Relaxed crystal structures

TiOBr2 (Imm2), relaxed in HSE06+D3:
{"group": "Imm2", "cell": {"a": 3.617, "b": 12.586, "c": 3.745}, "sites": [["Ti", "2a", 0, 0, 0], ["O", "2a", 0, 0, 0.4457], ["Br", "4d", 0, 0.3568, 0.4392]]}

CeOCl2 (P63/mmc), relaxed in HSE06+D3:
{"group": "P6_3/mmc", "cell": {"a": 3.788, "c": 13.036}, "sites": [["Ce", "2b", 0, 0, 0.25], ["O", "2c", "1/3", "2/3", 0.25], ["Cl", "4f", "1/3", "2/3", 0.6057]]}

BiOF2 (P-1), relaxed in HSE06+D3:
{"group": "P-1", "cell": {"a": 6.039, "b": 5.887, "c": 6.157, "alpha": 52.5, "beta": 52.96, "gamma": 56.07}, "sites": [["Bi", "1a", 0, 0, 0], ["Bi", "1h", 0.5, 0.5, 0.5], ["O", "2i", 0.092, 0.3682, 0.774], ["F", "2i", 0.7541, 0.0899, 0.3904], ["F", "2i", 0.3766, 0.7671, 0.1009]]}

SbOF2 (P-1), relaxed in HSE06+D3:
{"group": "P-1", "cell": {"a": 5.736, "b": 5.763, "c": 5.905, "alpha": 54.56, "beta": 54.01, "gamma": 58.1}, "sites": [["Sb", "1a", 0, 0, 0], ["Sb", "1h", 0.5, 0.5, 0.5], ["O", "2i", 0.1246, 0.3387, 0.7701], ["F", "2i", 0.771, 0.0976, 0.3661], ["F", "2i", 0.3604, 0.7679, 0.0997]]}

SbOCl2 (Fddd), relaxed in HSE06+D3:
{"group": "Fddd", "origin": 1, "cell": {"a": 7.768, "b": 23.274, "c": 7.858}, "sites": [["Sb", "8a", 0, 0, 0], ["Sb", "8b", 0, 0, 0.5], ["O", "16g", 0, 0, 0.2387], ["Cl", "32h", 0.2275, 0.0751, -0.0035]]}

SbOCl2 (Cm), relaxed in HSE06+D3:
{"group": "Cm", "cell": {"a": 5.575, "b": 11.525, "c": 5.545, "beta": 90.53}, "sites": [["Sb", "2a", 0, 0, 0], ["Sb", "2a", 0.4928, 0, 0.5023], ["O", "2a", 0.2202, 0, 0.3011], ["O", "2a", 0.7185, 0, 0.7547], ["Cl", "4b", 0.1816, 0.3446, 0.2908], ["Cl", "4b", 0.2514, 0.148, 0.7691]]}

ThOI2 (P63/mmc), relaxed in HSE06+D3:
{"group": "P6_3/mmc", "cell": {"a": 3.99, "c": 15.837}, "sites": [["Th", "2b", 0, 0, 0.25], ["O", "2c", "1/3", "2/3", 0.25], ["I", "4f", "1/3", "2/3", 0.6019]]}

TeOBr2 (Imm2), relaxed in HSE06+D3:
{"group": "Imm2", "cell": {"a": 3.99, "b": 12.343, "c": 4.423}, "sites": [["Te", "2a", 0, 0, 0], ["O", "2a", 0, 0, 0.403], ["Br", "4d", 0, 0.3427, 0.4517]]}
